Relaxed structures: Pnma YScO3(100) on I-42d ZnSiAs2(110)

2 cells of YScO3(100) on 2 of ZnSiAs2(110), with [010] along [1-10]; the film is strained by +0.6% and +0.2% in the plane and −0.3% along its normal. The learned potential PET-MAD placed the film on the substrate, for up to three pairs of terminations. DFT then relaxed up to 6 Å on each side of the interface, with the rest of the substrate held and the rest of the film rigid, and the same atoms of each slab alone.

The interface (48 As, 84 O, 28 Sc, 24 Si, 28 Y and 24 Zn atoms), relaxed in r2SCAN+rVV10:
236
Lattice="4.6433 6.4012 0 -8.8246 6.4012 0 0 0 56" pbc="T T F"
As -5.364 3.942 6.731
As 1.37 3.942 6.731
As -3.099 6.998 7.036
As 3.635 6.998 7.036
Zn -0.705 3.013 7.531
Zn -2.796 9.414 7.531
Si -5.171 6.024 7.553
Si 1.563 6.024 7.553
Zn -4.47 3.272 8.975
Zn 2.264 3.272 8.975
As -6.554 7.196 9.027
As 0.18 7.195 9.027
Si -8.789 6.389 9.063
Si -2.055 6.389 9.063
As -2.142 4.024 9.168
As -4.233 10.425 9.168
As -1.049 0.818 11.021
As -3.14 7.219 11.021
Si -1.048 3.183 11.082
As 1.19 3.961 11.098
Zn -5.44 6.41 11.085
Zn 1.294 6.41 11.085
Si -3.139 9.584 11.082
As -0.901 10.363 11.098
Zn 0 0 13.045
Si -4.412 3.201 13.045
Si 2.322 3.201 13.045
As -2.178 3.96 12.995
Zn -2.091 6.401 13.045
As -4.268 10.362 12.995
As -6.531 7.242 13.095
As 0.202 7.242 13.095
Zn -1.045 3.201 15.022
As -5.486 4.041 14.972
As 1.248 4.041 14.972
Si -5.458 6.401 15.022
Si 1.276 6.401 15.022
Zn -3.136 9.602 15.022
As -3.223 7.161 15.072
As 3.511 7.161 15.072
As -6.59 7.161 16.949
As 0.144 7.161 16.949
Si 0 0 16.999
Zn -4.412 3.201 16.999
Zn 2.322 3.201 16.999
As -2.119 4.041 17.049
Si -2.091 6.401 16.999
As -4.21 10.442 17.049
As -1.074 0.841 18.926
As -3.164 7.242 18.926
Si -1.045 3.201 18.976
As 1.189 3.96 19.026
Zn -5.458 6.401 18.976
Zn 1.276 6.401 18.976
Si -3.136 9.602 18.976
As -0.901 10.362 19.026
As -2.178 3.96 20.903
As -4.268 10.362 20.903
Zn 0 0 20.953
Si -4.412 3.201 20.953
Si 2.322 3.201 20.953
Zn -2.091 6.401 20.953
As -6.531 7.242 21.003
As 0.202 7.242 21.003
Zn -1.045 3.201 22.93
As -5.486 4.041 22.88
As 1.248 4.041 22.88
Si -5.458 6.401 22.93
Si 1.276 6.401 22.93
Zn -3.136 9.602 22.93
As -3.223 7.161 22.98
As 3.511 7.161 22.98
As 0.129 7.168 24.841
Zn -4.424 3.211 24.929
Zn 2.287 3.196 24.935
Si -2.096 6.374 24.902
As -6.588 7.155 24.869
As -4.246 10.433 24.901
Si -4.177 12.794 24.9
As -2.119 4.013 24.967
As -1.062 0.806 26.845
Zn 1.27 6.404 26.83
As -3.155 7.208 26.835
Si -3.144 9.577 26.791
Si -1.034 3.173 26.896
Zn -5.474 6.407 26.915
As -0.934 10.375 26.949
As 1.179 3.976 26.986
Zn -1.896 6.419 28.774
Si 0.12 9.402 28.819
As -4.164 10.214 28.76
Zn -4.064 12.689 28.766
As -2.215 3.82 28.854
Si -6.439 9.588 28.857
As 0.452 7.149 28.965
As -6.347 7.246 29.047
O 1.875 3.795 30.343
O -0.516 9.858 30.305
O 3.892 6.6 30.566
O -2.636 6.923 30.574
Y -3.226 4.778 31.34
Sc 2.435 7.807 31.31
Y -7.749 7.834 31.43
Sc -4.249 7.883 31.357
Sc -1.954 10.936 31.448
Sc 0.277 4.705 31.455
O -3.608 9.787 31.612
O -0.549 2.792 31.721
O -4.99 5.863 31.785
O 0.903 6.575 31.825
Y -0.939 7.797 31.791
Y -5.277 11.171 31.834
O -3.191 2.858 32.507
O -1.416 5.249 32.527
O -7.621 5.944 32.553
O -5.907 8.346 32.573
O 1.402 4.385 33.095
O -1.351 9.898 33.065
O 3.141 6.917 33.169
O -3.191 7.546 33.187
Y -1.126 3.053 33.889
Y -5.465 6.364 33.911
O -0.405 7.474 34.014
O -4.763 10.675 34.015
Sc -2.041 6.233 34.304
Sc 0.264 9.431 34.264
Sc -6.433 9.457 34.294
Sc -4.122 12.628 34.328
O 0.664 1.851 34.512
O -3.769 5.026 34.525
Y 1.4 6.252 34.456
Y -3.042 9.344 34.522
O -2.719 2.438 35.335
O -1.043 4.773 35.368
O -7.072 5.735 35.383
O -5.391 8.049 35.374
O 1.835 4.096 35.98
O 3.523 6.427 35.981
O -2.578 7.297 35.98
O -0.889 9.628 35.981
Y -3.125 4.575 36.732
Y -7.537 7.776 36.732
O 0.747 6.654 36.764
O -3.666 9.854 36.764
Sc 0.158 4.641 37.088
Sc -4.254 7.841 37.088
Sc 2.478 7.842 37.088
Sc -1.934 11.042 37.088
O -0.434 2.629 37.411
O -4.847 5.829 37.411
Y -0.971 7.909 37.441
Y -5.383 11.11 37.441
O -3.212 2.858 38.191
O -1.519 5.188 38.193
O -7.624 6.059 38.191
O -5.931 8.388 38.193
O 1.318 4.459 38.833
O 3.007 6.789 38.831
O -3.095 7.66 38.833
O -1.406 9.99 38.831
Y -1.089 3.108 39.584
Y -5.502 6.309 39.584
O -0.318 7.432 39.613
O -4.731 10.633 39.613
Sc -2.049 6.242 39.935
Sc -6.462 9.443 39.935
Sc 0.272 9.445 39.935
Sc -4.14 12.646 39.935
O 0.631 1.854 40.259
O -3.781 5.055 40.259
Y 1.402 6.175 40.291
Y -3.01 9.376 40.291
O -2.695 2.501 41.045
O -1.002 4.827 41.041
O -7.108 5.701 41.045
O -5.414 8.027 41.041
O 1.835 4.096 41.679
O 3.523 6.427 41.68
O -2.578 7.297 41.679
O -0.889 9.628 41.68
Y -3.125 4.575 42.431
Y -7.537 7.776 42.431
O 0.747 6.654 42.463
O -3.666 9.854 42.463
Sc 0.158 4.641 42.787
Sc -4.254 7.841 42.787
Sc 2.478 7.842 42.787
Sc -1.934 11.042 42.787
O -0.434 2.629 43.11
O -4.847 5.829 43.11
Y -0.971 7.909 43.14
Y -5.383 11.11 43.14
O -3.212 2.858 43.89
O -1.519 5.188 43.892
O -7.624 6.059 43.89
O -5.931 8.388 43.892
O 1.343 4.458 44.487
O 3.022 6.779 44.49
O -3.069 7.659 44.487
O -1.39 9.979 44.49
Y -1.094 3.106 45.253
Y -5.507 6.306 45.253
O -0.334 7.441 45.393
O -4.746 10.642 45.393
Sc -2.087 6.244 45.635
Sc -6.499 9.444 45.635
Sc 0.258 9.478 45.637
Sc -4.154 12.679 45.637
O 0.62 1.865 45.997
O -3.793 5.065 45.997
Y 1.442 6.152 45.997
Y -2.97 9.352 45.997
O -2.695 2.454 46.668
O -0.966 4.83 46.665
O -7.107 5.654 46.668
O -5.379 8.031 46.665
O 1.756 4.156 47.314
O 3.438 6.475 47.317
O -2.656 7.357 47.314
O -0.974 9.675 47.317
O 0.902 6.544 48.249
O -3.51 9.745 48.249
Y -3.263 4.678 48.267
Y -7.676 7.879 48.267
Sc -2.239 1.638 48.413
Sc -0.052 4.651 48.41
Sc -6.652 4.839 48.413
Sc -4.465 7.852 48.41
Y -0.812 7.785 48.58
Y -5.225 10.986 48.58
O -0.538 2.704 48.816
O -4.951 5.904 48.816
O -3.697 2.722 49.263
O -1.538 5.7 49.26
O -8.11 5.923 49.263
O -5.95 8.9 49.26

The strained slab of Pnma YScO3(100) alone (84 O, 28 Sc and 28 Y atoms), relaxed in r2SCAN+rVV10:
140
Lattice="4.6433 6.4012 0 -8.8246 6.4012 0 0 0 32" pbc="T T F"
O 1.848 3.574 6.681
O 4.003 6.548 6.68
O -2.567 6.774 6.677
O -0.408 9.745 6.683
O 0.844 6.57 7.119
O -3.567 9.77 7.117
Y -3.289 4.684 7.353
Y -7.702 7.885 7.354
Sc 0.364 4.623 7.526
Sc 2.545 7.632 7.527
Sc -4.049 7.823 7.526
Sc -1.865 10.831 7.527
O -0.597 2.732 7.676
O -5.009 5.931 7.676
Y -0.847 7.79 7.679
Y -5.254 10.995 7.677
O -3.121 2.79 8.617
O -1.436 5.119 8.614
O -7.538 5.989 8.614
O -5.848 8.315 8.615
O 1.284 4.435 9.271
O 3.009 6.812 9.27
O -3.121 7.639 9.266
O -1.402 10.017 9.273
Y -1.123 3.114 9.936
Y -5.538 6.312 9.936
O -0.3 7.402 9.941
O -4.713 10.601 9.94
Sc -2.008 6.223 10.301
Sc -6.42 9.423 10.301
Sc 0.29 9.39 10.299
Sc -4.124 12.591 10.299
O 0.652 1.825 10.524
O -3.76 5.028 10.525
Y 1.409 6.158 10.692
Y -3.002 9.36 10.691
O -2.704 2.49 11.445
O -1.02 4.809 11.444
O -7.118 5.689 11.444
O -5.433 8.008 11.443
O 1.839 4.077 12.045
O 3.528 6.408 12.047
O -2.574 7.277 12.045
O -0.885 9.608 12.047
Y -3.121 4.556 12.798
O 0.751 6.634 12.83
Y -7.533 7.757 12.798
O -3.661 9.835 12.83
Sc 0.163 4.621 13.154
Sc -4.25 7.822 13.154
Sc 2.483 7.822 13.154
Sc -1.93 11.023 13.154
O -0.43 2.609 13.477
O -4.842 5.81 13.477
Y -0.967 7.889 13.506
Y -5.379 11.09 13.506
O -3.208 2.838 14.256
O -1.514 5.168 14.259
O -7.62 6.039 14.256
O -5.927 8.369 14.259
O 1.322 4.439 14.898
O 3.011 6.77 14.897
O -3.09 7.64 14.898
O -1.401 9.971 14.897
Y -1.085 3.088 15.649
Y -5.497 6.289 15.649
O -0.314 7.412 15.678
O -4.727 10.613 15.678
Sc -2.045 6.223 16.001
Sc -6.457 9.423 16.001
Sc 0.276 9.426 16
Sc -4.136 12.626 16
O 0.635 1.835 16.325
O -3.777 5.035 16.325
Y 1.406 6.156 16.356
Y -3.006 9.356 16.356
O -2.691 2.481 17.111
O -0.997 4.807 17.106
O -7.103 5.682 17.111
O -5.41 8.008 17.106
O 1.839 4.077 17.744
O 3.528 6.408 17.746
O -2.574 7.277 17.744
O -0.885 9.608 17.746
Y -3.121 4.556 18.497
O 0.751 6.634 18.529
Y -7.533 7.757 18.497
O -3.661 9.835 18.529
Sc 0.163 4.621 18.853
Sc -4.25 7.822 18.853
Sc 2.483 7.822 18.853
Sc -1.93 11.023 18.853
O -0.43 2.609 19.176
O -4.842 5.81 19.176
Y -0.967 7.889 19.205
Y -5.379 11.09 19.205
O -3.208 2.838 19.955
O -1.514 5.168 19.958
O -7.62 6.039 19.955
O -5.927 8.369 19.958
O 1.347 4.439 20.552
O 3.026 6.759 20.555
O -3.065 7.639 20.552
O -1.386 9.96 20.555
Y -1.09 3.086 21.319
Y -5.502 6.287 21.319
O -0.329 7.422 21.458
O -4.742 10.623 21.458
Sc -2.083 6.224 21.7
Sc -6.495 9.425 21.7
Sc 0.262 9.459 21.702
Sc -4.15 12.659 21.702
O 0.624 1.845 22.062
O -3.789 5.046 22.062
Y 1.446 6.132 22.062
Y -2.966 9.333 22.062
O -2.691 2.434 22.734
O -0.962 4.811 22.73
O -7.103 5.635 22.734
O -5.374 8.012 22.73
O 1.76 4.137 23.38
O 3.443 6.455 23.382
O -2.652 7.337 23.38
O -0.97 9.656 23.382
Y -3.259 4.659 24.332
O 0.906 6.525 24.314
Y -7.671 7.859 24.332
O -3.506 9.725 24.314
Sc -0.048 4.632 24.475
Sc -4.46 7.832 24.475
Sc 2.408 8.02 24.478
Sc -2.004 11.22 24.478
Y -0.808 7.766 24.645
Y -5.22 10.966 24.645
O -0.534 2.684 24.881
O -4.946 5.885 24.881
O -3.693 2.702 25.328
O -1.534 5.68 25.325
O -8.105 5.903 25.328
O -5.946 8.881 25.325
